Relaxed structures: R-3 ZnTiO3(10-14) on Pm-3m BaSnO3(110)

2 cells of ZnTiO3(10-14) on 3 of BaSnO3(110), with [20-2-1] along [1-11]; the film is strained by −0.4% and −4.1% in the plane and +3.2% along its normal. The learned potential PET-MAD placed the film on the substrate, for up to three pairs of terminations. DFT then relaxed up to 6 Å on each side of the interface, with the rest of the substrate held and the rest of the film rigid, and the same atoms of each slab alone.

The interface (21 Ba, 147 O, 21 Sn, 28 Ti and 28 Zn atoms), relaxed in r2SCAN+rVV10:
245
Lattice="4.1233 5.8312 0 -8.2465 5.8312 0 0 0 53.76" pbc="T T F"
O -6.184 4.471 6.983
O -2.061 4.47 6.983
O 2.063 4.471 6.983
Ba -4.122 5.684 7.992
Ba 0.001 5.684 7.992
Ba -4.122 11.515 7.992
O 0.001 2.621 8.135
O -4.122 8.452 8.135
O 0.001 8.452 8.135
Sn -2.06 2.974 8.232
Sn 2.063 2.974 8.232
Sn -2.06 8.805 8.232
O -6.185 7.136 9.431
O -2.061 7.136 9.431
O 2.062 7.136 9.431
O -2.065 4.23 9.803
O 2.058 4.23 9.803
O -2.065 10.061 9.803
O -0.001 0.017 11.062
Ba -0.002 2.889 11.113
Sn -6.185 5.826 11.066
O -4.124 5.848 11.062
Sn -2.062 5.826 11.066
O -0.001 5.848 11.062
Sn 2.061 5.826 11.066
Ba -4.126 8.72 11.113
Ba -0.003 8.72 11.113
O -2.062 1.458 12.535
O -6.185 4.373 12.535
O -2.062 4.373 12.535
O 2.062 4.373 12.535
O -6.185 7.289 12.535
O -2.062 7.289 12.535
Ba 0 0 13.993
O -4.123 2.916 13.993
Sn -2.062 2.916 13.993
O 0 2.916 13.993
Sn 2.062 2.916 13.993
Ba -4.123 5.831 13.993
Ba 0 5.831 13.993
O -4.123 8.747 13.993
Sn -2.062 8.747 13.993
O -2.062 1.458 15.451
O -6.185 4.373 15.451
O -2.062 4.373 15.451
O 2.062 4.373 15.451
O -6.185 7.289 15.451
O -2.062 7.289 15.451
O 0 0 16.909
Ba -4.123 2.916 16.909
Ba 0 2.916 16.909
Sn -6.185 5.831 16.909
O -4.123 5.831 16.909
Sn -2.062 5.831 16.909
O 0 5.831 16.909
Sn 2.062 5.831 16.909
Ba -4.123 8.747 16.909
O -2.062 1.458 18.367
O -6.185 4.373 18.367
O -2.062 4.373 18.367
O 2.062 4.373 18.367
O -6.185 7.289 18.367
O -2.062 7.289 18.367
Ba 0 0 19.824
O -4.123 2.916 19.824
Sn -2.062 2.916 19.824
O 0 2.916 19.824
Sn 2.062 2.916 19.824
Ba -4.123 5.831 19.824
Ba 0 5.831 19.824
O -4.123 8.747 19.824
Sn -2.062 8.747 19.824
O -2.062 1.458 21.282
O -6.185 4.373 21.282
O -2.062 4.373 21.282
O 2.062 4.373 21.282
O -6.185 7.289 21.282
O -2.062 7.289 21.282
Ba -4.092 2.918 22.728
Sn -6.191 5.832 22.725
Sn -2.063 5.823 22.742
O 0.004 5.822 22.729
Sn 2.063 5.834 22.743
O 4.109 5.834 22.723
Ba -4.155 8.747 22.714
Ba 0.015 2.915 22.763
O -4.113 5.864 22.76
O -2.011 10.102 24.021
O -2.076 1.472 24.231
O -2.053 4.39 24.227
O 2.075 4.386 24.231
O -6.265 7.24 24.223
O -1.975 7.15 24.319
O -4.129 8.518 25.423
Sn -2.085 8.739 25.528
Ba -0.066 0.118 25.613
O -4.109 2.941 25.606
O 0.031 3.004 25.619
Ba 0.032 5.807 25.599
Sn -2.049 2.967 25.703
Ba -4.262 5.772 25.679
Sn -6.144 8.737 25.719
O -2.421 10.36 26.625
O 2.192 4.5 27.133
O -1.842 1.503 27.168
O -6.17 7.307 27.161
O -1.959 4.302 27.274
O -1.915 8.029 27.49
O -0.136 6.059 28.296
Ti -2.453 10.017 28.406
O -4.974 5.074 28.471
O -4.208 8.841 28.507
Zn -0.503 4.152 28.628
Zn -4.634 6.989 28.729
Ti 1.388 6.965 28.686
Zn 0.955 1.445 28.763
Zn -3.237 4.328 28.8
Ti 2.82 4.255 28.837
O -3.793 11.293 28.847
Ti -1.421 7.375 29.097
O 1.119 3.327 29.312
O 0.437 8.334 29.34
O -2.853 6.274 29.424
O 2.093 5.902 29.982
O -2.036 8.909 30.032
O -1.645 4.086 30.303
O -5.837 7.019 30.34
O -0.866 6.696 31.016
O -5.037 9.631 30.958
O -0.096 1.794 31.083
O -4.174 4.745 31.193
Ti 1.679 2.804 31.338
Ti -2.444 5.727 31.376
Zn 3.717 5.735 31.453
Zn -0.36 8.678 31.484
Zn -3.288 8.926 31.619
Zn 0.855 5.982 31.704
Ti -1.189 3.096 31.813
Ti -5.325 6.017 31.837
O -2.743 2.101 32.148
O 0.554 4.095 32.07
O -6.893 5.032 32.13
O -3.56 7.046 32.073
O -6.109 7.653 32.842
O -1.966 4.717 32.855
O 2.575 5.772 33.118
O -1.533 8.7 33.128
O -0.768 2.555 33.791
O -4.891 5.47 33.791
O 0.049 6.409 33.87
O -4.075 9.324 33.87
Ti 1.804 7.391 34.134
Ti -2.319 10.307 34.134
Zn -0.232 4.508 34.251
Zn -4.355 7.424 34.251
Zn 0.97 1.84 34.5
Zn -3.154 4.756 34.5
Ti 3.056 4.789 34.62
Ti -1.067 7.705 34.62
O -3.434 2.856 34.887
O -7.558 5.771 34.887
O 1.505 3.795 34.965
O -2.618 6.711 34.965
O 2.274 6.407 35.639
O -1.849 9.323 35.639
O -1.384 4.53 35.918
O -5.507 7.446 35.918
O -0.616 7.143 36.594
O -4.739 10.059 36.594
O 0.201 2.251 36.673
O -3.923 5.166 36.673
Ti 1.957 3.233 36.938
Ti -2.167 6.149 36.938
Zn -0.08 0.35 37.054
Zn -4.203 3.266 37.054
Zn 1.122 6.429 37.304
Zn -3.002 9.345 37.304
Ti -0.915 3.547 37.423
Ti -5.038 6.462 37.423
O 0.841 4.529 37.691
O -3.282 7.444 37.691
O -2.466 2.552 37.769
O -6.589 5.468 37.769
O -1.697 5.165 38.443
O -5.82 8.08 38.443
O 2.891 6.203 38.721
O -1.232 9.119 38.721
O -0.464 2.985 39.398
O -4.587 5.901 39.398
O 0.353 6.839 39.477
O -3.77 9.755 39.477
Ti -2.014 1.991 39.741
Ti -6.138 4.906 39.741
Zn 0.073 4.939 39.858
Zn -4.051 7.854 39.858
Zn 1.274 2.271 40.107
Zn -2.849 5.186 40.107
Ti 3.361 5.22 40.227
Ti -0.763 8.135 40.227
O -3.13 3.286 40.494
O -7.253 6.202 40.494
O 1.809 4.225 40.572
O -2.314 7.141 40.572
O 2.579 6.838 41.246
O -1.545 9.753 41.246
O -1.106 4.961 41.521
O -5.229 7.877 41.521
O -0.322 7.579 42.204
O -4.445 10.494 42.204
O 0.481 2.677 42.309
O -3.642 5.593 42.309
Ti 2.251 3.667 42.529
Ti -1.873 6.582 42.529
Zn 0.201 0.783 42.702
Zn -3.922 3.698 42.702
Zn 1.439 6.892 42.879
Zn -2.684 9.807 42.879
Ti -0.664 3.959 43.037
Ti -4.787 6.875 43.037
O 1.123 4.992 43.254
O -3.001 7.908 43.254
O -2.194 2.973 43.393
O -6.317 5.888 43.393
O -1.401 5.607 44.016
O -5.525 8.522 44.016
O -0.997 0.796 44.321
O -5.12 3.711 44.321
O -0.199 3.514 45.041
O -4.322 6.429 45.041
Zn 0.592 5.375 45.245
Zn -3.531 8.29 45.245
O 0.638 7.28 45.297
O -3.486 10.195 45.297
Ti -1.767 2.457 45.474
Ti -5.89 5.372 45.474
Zn 1.542 2.731 45.648
Zn -2.581 5.647 45.648
Ti 3.543 5.737 45.862
Ti -0.58 8.653 45.862
O -2.832 3.8 46.122
O -6.955 6.716 46.122
O 2.148 4.553 46.167
O -1.975 7.469 46.167
O -1.193 1.41 46.807
O -5.316 4.325 46.807

The strained slab of R-3 ZnTiO3(10-14) alone (84 O, 28 Ti and 28 Zn atoms), relaxed in r2SCAN+rVV10:
140
Lattice="4.1233 5.8312 0 -8.2465 5.8312 0 0 0 33.6" pbc="T T F"
O 2.235 5.396 7.163
O -1.888 8.312 7.163
O -1.096 2.247 7.82
O -5.219 5.162 7.82
O -0.246 5.914 7.851
O -4.369 8.829 7.851
Ti 1.632 6.892 8.114
Ti -2.491 9.809 8.113
Zn -0.49 4.071 8.328
Zn -4.613 6.986 8.328
Ti 2.825 4.351 8.494
Ti -1.299 7.267 8.494
Zn 0.47 1.432 8.725
Zn -3.653 4.348 8.725
O 0.403 8.271 8.684
O -3.72 11.187 8.684
O 1.248 3.296 8.938
O -2.875 6.212 8.938
O 2.043 6.008 9.655
O -2.08 8.924 9.655
O -1.676 4.11 9.958
O -5.799 7.026 9.958
O -0.877 6.752 10.579
O -5 9.667 10.579
O -0.073 1.81 10.727
O -4.196 4.725 10.727
Ti 1.714 2.847 10.936
Ti -2.409 5.763 10.936
Zn 3.732 5.742 11.112
Zn -0.391 8.658 11.112
Zn 0.843 6.022 11.278
Zn -3.28 8.938 11.278
Ti -1.202 3.136 11.447
Ti -5.325 6.051 11.447
O 0.568 4.124 11.667
O -3.555 7.04 11.667
O -2.752 2.136 11.775
O -6.875 5.052 11.775
O -1.963 4.757 12.452
O -6.086 7.673 12.452
O 2.584 5.796 12.747
O -1.539 8.711 12.747
O -0.755 2.574 13.409
O -4.878 5.49 13.409
O 0.061 6.428 13.488
O -4.062 9.344 13.488
Ti 1.817 7.411 13.753
Ti -2.306 10.327 13.753
Zn -0.219 4.528 13.87
Zn -4.342 7.444 13.87
Zn 0.983 1.86 14.119
Zn -3.141 4.776 14.119
Ti 3.069 4.809 14.238
Ti -1.054 7.725 14.238
O -3.421 2.875 14.506
O -7.545 5.791 14.506
O 1.518 3.815 14.584
O -2.605 6.73 14.584
O 2.287 6.427 15.258
O -1.836 9.342 15.258
O -1.371 4.55 15.537
O -5.494 7.465 15.537
O -0.603 7.163 16.213
O -4.726 10.078 16.213
O 0.214 2.27 16.292
O -3.91 5.186 16.292
Ti 1.97 3.253 16.556
Ti -2.154 6.168 16.556
Zn -0.067 0.37 16.673
Zn -4.19 3.285 16.673
Zn 1.135 6.449 16.922
Zn -2.989 9.364 16.922
Ti -0.902 3.566 17.042
Ti -5.025 6.482 17.042
O 0.854 4.548 17.309
O -3.269 7.464 17.309
O -2.453 2.572 17.387
O -6.576 5.487 17.387
O -1.684 5.184 18.061
O -5.807 8.1 18.061
O 2.904 6.223 18.34
O -1.219 9.138 18.34
O -0.451 3.005 19.016
O -4.574 5.92 19.016
O 0.366 6.859 19.095
O -3.757 9.774 19.095
Ti -2.002 2.01 19.36
Ti -6.125 4.926 19.36
Zn 0.086 4.958 19.477
Zn -4.038 7.874 19.477
Zn 1.287 2.29 19.726
Zn -2.836 5.206 19.726
Ti 3.374 5.239 19.846
Ti -0.75 8.155 19.846
O -3.117 3.306 20.113
O -7.24 6.221 20.113
O 1.822 4.245 20.191
O -2.301 7.16 20.191
O 2.592 6.857 20.865
O -1.532 9.773 20.865
O -1.092 4.981 21.139
O -5.216 7.896 21.139
O -0.309 7.598 21.823
O -4.432 10.514 21.823
O 0.494 2.697 21.928
O -3.629 5.612 21.928
Ti 2.264 3.687 22.148
Ti -1.86 6.602 22.148
Zn 0.214 0.802 22.321
Zn -3.909 3.718 22.321
Zn 1.452 6.911 22.497
Zn -2.671 9.827 22.497
Ti -0.651 3.979 22.655
Ti -4.774 6.894 22.655
O 1.136 5.012 22.872
O -2.988 7.928 22.872
O -2.181 2.993 23.011
O -6.304 5.908 23.011
O -1.388 5.626 23.634
O -5.512 8.542 23.634
O -0.984 0.815 23.94
O -5.107 3.731 23.94
O -0.186 3.533 24.66
O -4.309 6.449 24.66
Zn 0.605 5.394 24.864
O 0.651 7.299 24.916
Zn -3.518 8.31 24.864
O -3.472 10.215 24.916
Ti -1.754 2.476 25.093
Ti -5.877 5.392 25.093
Zn 1.556 2.751 25.266
Zn -2.568 5.666 25.266
Ti 3.556 5.757 25.48
Ti -0.567 8.672 25.48
O -2.819 3.82 25.741
O -6.942 6.736 25.741
O 2.161 4.573 25.786
O -1.962 7.488 25.786
O -1.18 1.429 26.426
O -5.303 4.345 26.426
